Relaxed structures: Fm-3m KCl(110) on F-43m ScNiBi(110)

1 cell of KCl(110) on 1 of ScNiBi(110), with [1-10] along [1-10]; the film is strained by −0.7% and −0.7% in the plane and +0.6% along its normal. The learned potential PET-MAD placed the film on the substrate, for up to three pairs of terminations. DFT then relaxed up to 6 Å on each side of the interface, with the rest of the substrate held and the rest of the film rigid, and the same atoms of each slab alone.

The interface (11 Bi, 9 Cl, 9 K, 11 Ni and 11 Sc atoms), relaxed in r2SCAN+rVV10:
51
Lattice="4.3807 0 0 0 6.1952 0 0 0 56" pbc="T T F"
Bi 0.001 3.163 6.914
Sc 4.378 0.108 7.221
Ni 2.191 1.647 7.291
Sc 2.192 3.093 9.238
Ni 0 4.637 9.281
Bi 2.188 6.178 9.318
Sc 0 0.001 11.484
Ni 2.192 1.552 11.489
Bi 0 3.099 11.471
Bi 2.19 0 13.655
Sc 2.19 3.098 13.655
Ni 0 4.646 13.655
Sc 0 0 15.845
Ni 2.19 1.549 15.845
Bi 0 3.098 15.845
Bi 2.19 0 18.036
Sc 2.19 3.098 18.036
Ni 0 4.646 18.036
Sc 0 0 20.226
Ni 2.19 1.549 20.226
Bi 0 3.098 20.226
Bi 2.19 0 22.416
Sc 2.19 3.098 22.416
Ni 0 4.646 22.416
Sc 0 0.011 24.595
Ni 2.19 1.546 24.598
Bi 0 3.105 24.611
Sc 2.19 3.068 26.818
Ni 0 4.678 26.8
Bi 2.19 6.163 26.76
Ni 2.19 1.56 28.817
Sc 4.379 0.068 28.919
Bi 0.001 3.17 29.045
Cl 2.205 0.271 31.014
K 2.194 3.406 31.604
K 0.009 0.278 33.441
Cl 0.005 3.371 33.741
Cl 2.198 0.268 35.723
K 2.196 3.365 35.868
K 0.006 0.265 38.022
Cl 0.006 3.363 38.022
Cl 2.197 0.265 40.242
K 2.197 3.363 40.242
K 0.006 0.265 42.463
Cl 0.006 3.363 42.463
Cl 2.197 0.265 44.683
K 2.197 3.363 44.683
K 0.011 0.268 46.935
Cl 0.005 3.366 46.926
K 2.192 3.361 49.028
Cl 2.205 0.263 49.081

The strained slab of Fm-3m KCl(110) alone (9 Cl and 9 K atoms), relaxed in r2SCAN+rVV10:
18
Lattice="4.3807 0 0 0 6.1952 0 0 0 30.72" pbc="T T F"
Cl 2.204 0.242 6.522
K 2.195 3.339 6.587
K 0.009 0.24 8.665
Cl 0.008 3.343 8.703
Cl 2.201 0.255 10.925
K 2.197 3.35 10.943
K 0.008 0.255 13.139
Cl 0.008 3.353 13.139
Cl 2.198 0.255 15.359
K 2.198 3.353 15.359
K 0.008 0.255 17.58
Cl 0.008 3.353 17.58
Cl 2.198 0.255 19.8
K 2.198 3.353 19.8
Cl 0.006 3.356 22.043
K 0.012 0.258 22.052
K 2.194 3.351 24.145
Cl 2.206 0.253 24.198
